Relaxed structures from a DFT study of the aqueous cleavage of the Si-N bond of Si(NH2)2(OH)-NHSiH3 (a cluster model of silicon nitride) by HF2⁻ with NH4⁺; 3 further explicit waters, its parts already together

They can include metastable forms and fragments. Learned potentials proposed many of the starting structures.

The reactants' complex (2 F, 20 H, 4 N, 4 O and 2 Si atoms, singlet), relaxed in B3LYP-D4 in a continuum of water:
32
pbc="F F F"
N 2.751 0.977 0.744
Si 1.215 0.565 0.169
N -0.067 0.851 1.448
O 1.102 -1.017 -0.166
N 0.798 1.58 -1.124
Si 1.818 2.575 -2.113
F 0.293 -2.726 1.453
F -2.518 0.325 0.572
N -2.066 -2.272 0.231
O -2.021 0.837 -1.906
O 0.223 -1.138 3.503
O -0.687 -1.585 -2.327
H 2.999 1.931 1
H 3.329 0.296 1.232
H -1.056 0.672 1.099
H 0.066 0.228 2.276
H 0.813 -1.723 0.516
H -0.172 1.502 -1.457
H 2.552 3.576 -1.298
H 2.83 1.791 -2.868
H 0.942 3.279 -3.08
H -0.045 1.816 1.797
H -1.22 -2.537 0.794
H -1.805 -2.323 -0.767
H -2.845 -2.905 0.427
H -2.33 -1.27 0.437
H -2.796 1.175 -2.376
H -2.311 0.679 -0.961
H -1.19 -0.74 -2.308
H 1.085 -1.154 3.945
H 0.281 -1.828 2.785
H 0.034 -1.436 -1.68

The products' complex (2 F, 20 H, 4 N, 4 O and 2 Si atoms, singlet), relaxed in B3LYP-D4 in a continuum of water:
32
pbc="F F F"
N 1.055 -2.343 1.658
Si 1.974 -1.276 0.668
N 1.022 0.251 1.427
O 1.47 -0.706 -0.825
N -0.07 3.567 -0.639
Si -1.038 3.872 0.778
F 3.359 -0.588 1.231
F 2.844 -2.554 -0.029
N -1.02 -2.425 -2.393
O -1.515 -2.714 0.316
O -0.646 0.949 -1.588
O -1.891 0.017 0.73
H 1.391 -3.296 1.778
H 0.598 -2.016 2.507
H -0.003 0.196 1.283
H 1.18 0.35 2.435
H -0.413 1.862 -1.278
H -0.28 4.144 -1.457
H -0.951 5.265 1.297
H -2.452 3.595 0.432
H -0.577 2.949 1.841
H 1.329 1.13 1.001
H -1.628 -2.935 -3.036
H -1.121 -1.431 -2.613
H -0.059 -2.68 -2.633
H 1.756 -1.248 -1.575
H -1.336 -2.655 -0.669
H -0.625 -2.672 0.735
H 0.136 0.398 -1.365
H 0.942 3.582 -0.496
H -1.578 0.374 -0.133
H -1.853 -0.961 0.611

An intermediate (2 F, 20 H, 4 N, 4 O and 2 Si atoms, singlet), relaxed in B3LYP-D4 in a continuum of water:
32
pbc="F F F"
N 0.089 -1.549 -0.856
Si 0.658 0.099 -0.995
N -1.245 0.673 -1.259
O 0.738 0.973 0.433
N 1.087 0.889 -2.482
Si 2.658 0.933 -3.194
F 2.286 -0.415 -0.785
F -2.269 -0.311 2.712
N -0.18 -1.811 2.052
O -1.425 1.929 1.753
O -3.246 -0.772 0.354
O 2.065 -0.025 2.571
H 0.771 -2.275 -1.067
H -0.813 -1.811 -1.248
H -1.575 0.434 -2.2
H -1.362 1.686 -1.166
H 1.691 0.387 1.75
H 0.369 1.385 -3.005
H 2.539 1.712 -4.457
H 3.682 1.606 -2.351
H 3.191 -0.41 -3.547
H -1.919 0.231 -0.608
H -0.24 -2.772 2.399
H 0.682 -1.358 2.407
H -0.134 -1.806 1.001
H -1.021 -1.252 2.369
H -0.078 1.351 0.847
H -1.117 2.492 2.478
H -4.121 -0.361 0.295
H -2.944 -0.607 1.29
H 2.947 -0.336 2.319
H -1.764 1.094 2.19

An intermediate (2 F, 20 H, 4 N, 4 O and 2 Si atoms, singlet), relaxed in B3LYP-D4 in a continuum of water:
32
pbc="F F F"
N 2.091 -0.601 0.459
Si 0.363 0.243 0.882
N -1.392 0.819 1.501
O -0.273 -0.032 -0.718
N 0.913 1.902 0.382
Si 1.068 2.337 -1.282
F -0.115 -1.342 1.394
F 0.956 0.522 2.466
N -0.759 -3.63 -0.468
O -0.923 3.833 1.318
O 1.043 -2.204 -1.891
O -2.887 -0.576 -0.982
H 2.385 -1.22 1.219
H 2.048 -1.176 -0.392
H -1.586 0.439 2.431
H -1.482 1.841 1.57
H -1.906 -0.414 -0.934
H 0.154 -0.758 -1.22
H 1.823 1.376 -2.134
H -0.239 2.596 -1.936
H 1.833 3.619 -1.329
H -2.144 0.489 0.886
H -0.563 -4.576 -0.137
H 0.379 -2.839 -1.463
H -1.719 -3.629 -0.819
H 1.643 2.293 0.979
H -0.22 3.21 0.984
H -2.996 -1.5 -0.716
H -0.553 4.209 2.131
H 0.944 -2.312 -2.848
H 2.842 0.081 0.326
H -0.73 -3.003 0.342

An intermediate (2 F, 20 H, 4 N, 4 O and 2 Si atoms, singlet), relaxed in B3LYP-D4 in a continuum of water:
32
pbc="F F F"
N -1.116 1.314 0.816
Si 0.684 1.165 0.091
N 0.48 -0.659 0.049
O 1.186 1.809 1.546
N 0.248 2.015 -1.337
Si 1.265 2.326 -2.708
F 2.297 0.985 -0.458
F -1.413 -0.171 3.086
N 2.136 -1.891 -1.96
O 0.761 -1.52 2.802
O -3.081 -1.744 1.94
O -2.205 -1.548 -0.63
H -1.844 0.979 0.177
H -1.341 2.29 1.028
H 1.129 -1.119 -0.649
H -0.483 -0.962 -0.204
H -2.605 -1.598 0.276
H -0.705 2.363 -1.426
H 0.426 3.043 -3.704
H 2.434 3.183 -2.388
H 1.774 1.082 -3.341
H 0.675 -1.076 0.984
H 2.065 -1.295 -2.789
H 1.882 -2.837 -2.254
H 3.126 -1.918 -1.707
H -1.231 0.779 1.711
H 2.146 1.902 1.628
H -0.095 -1.031 2.982
H -2.467 -1.117 2.43
H -3.977 -1.429 2.127
H -2.721 -0.874 -1.097
H 0.567 -2.452 2.978

An intermediate (2 F, 20 H, 4 N, 4 O and 2 Si atoms, singlet), relaxed in B3LYP-D4 in a continuum of water:
32
pbc="F F F"
N 0.375 -1.37 1.129
Si 1.502 0.201 0.769
N 0.18 1.265 1.683
O 2.426 1.628 0.498
N 0.498 0.453 -0.859
Si 0.987 1.807 -1.916
F 2.235 -0.154 2.263
F 2.571 -0.816 -0.06
N 0.627 -1.893 -2.551
O -2.126 -1.747 -0.504
O -3.006 -0.103 2.53
O -2.096 0.755 0.198
H -0.438 -1.53 0.509
H 0.959 -2.208 1.058
H -0.766 1.215 1.225
H 0.068 0.987 2.662
H -2.661 0.512 3.193
H 0.548 -0.427 -1.444
H 2.393 1.655 -2.335
H 0.123 1.71 -3.12
H 0.721 3.097 -1.251
H 0.465 2.248 1.695
H 0.624 -2.736 -1.972
H -0.163 -1.978 -3.193
H 1.475 -1.934 -3.121
H 3.342 1.452 0.247
H -2.222 -0.763 -0.278
H 0.007 -1.368 2.085
H -2.686 0.262 1.646
H -0.523 0.569 -0.627
H -2.765 -2.199 0.066
H -2.674 1.408 -0.222

An intermediate (2 F, 20 H, 4 N, 4 O and 2 Si atoms, singlet), relaxed in B3LYP-D4 in a continuum of water:
32
pbc="F F F"
N -1.75 -1.26 -1.266
Si 0.159 -0.985 -0.939
N 2.066 -0.954 -0.516
O 0.114 0.585 -1.414
N -0.27 -0.505 0.95
Si -0.508 -1.793 2.167
F 0.511 -1.658 -2.469
F 0.167 -2.617 -0.322
N -2.773 1.071 0.861
O 1.963 1.365 -3.044
O 2.167 1.295 1.483
O 0.363 2.642 0.027
H -2.074 -2.217 -1.098
H -2.332 -0.634 -0.699
H 2.298 -0.271 0.219
H 2.589 -0.668 -1.348
H 0.239 1.79 -0.571
H 1.559 1.93 1.014
H 0.747 -2.545 2.359
H -0.862 -1.123 3.444
H -1.636 -2.65 1.755
H 2.437 -1.861 -0.223
H -2.591 1.693 1.653
H -2.898 1.677 0.047
H -3.681 0.636 1.043
H 0.468 0.139 1.273
H 1.23 1.044 -2.403
H 0.714 3.324 -0.563
H 2.523 1.943 -2.507
H 2.15 1.551 2.417
H -1.957 -1.037 -2.243
H -1.131 0.091 0.914

An intermediate (2 F, 20 H, 4 N, 4 O and 2 Si atoms, singlet), relaxed in B3LYP-D4 in a continuum of water:
32
pbc="F F F"
N 2.474 1.702 -0.225
Si 0.537 1.613 0.366
N -1.276 1.822 1.079
O 0.073 1.207 -1.104
N 0.94 0.497 1.634
Si 2.376 -0.349 2.094
F -2.732 -0.506 0.729
F 0.754 3.222 0.716
N -0.876 -2.287 0.446
O -1.602 -1.655 -3.337
O 0.699 -1.304 -1.7
O -2.361 0.397 -1.743
H 2.829 0.824 -0.617
H 2.506 2.375 -0.996
H -1.304 2.149 2.05
H -1.785 2.519 0.528
H -1.445 0.757 -1.53
H 0.513 -0.336 -1.5
H 2.939 -1.151 0.974
H 3.459 0.569 2.54
H 2.025 -1.258 3.211
H -1.834 0.942 1.023
H -0.36 -2.433 1.318
H -0.222 -1.96 -0.305
H -1.291 -3.18 0.162
H 0.153 0.238 2.229
H -2.109 -2.444 -3.096
H -2.639 0.019 -0.872
H -1.965 -0.927 -2.761
H 0.02 -1.536 -2.369
H 3.156 2.032 0.464
H -1.652 -1.557 0.593
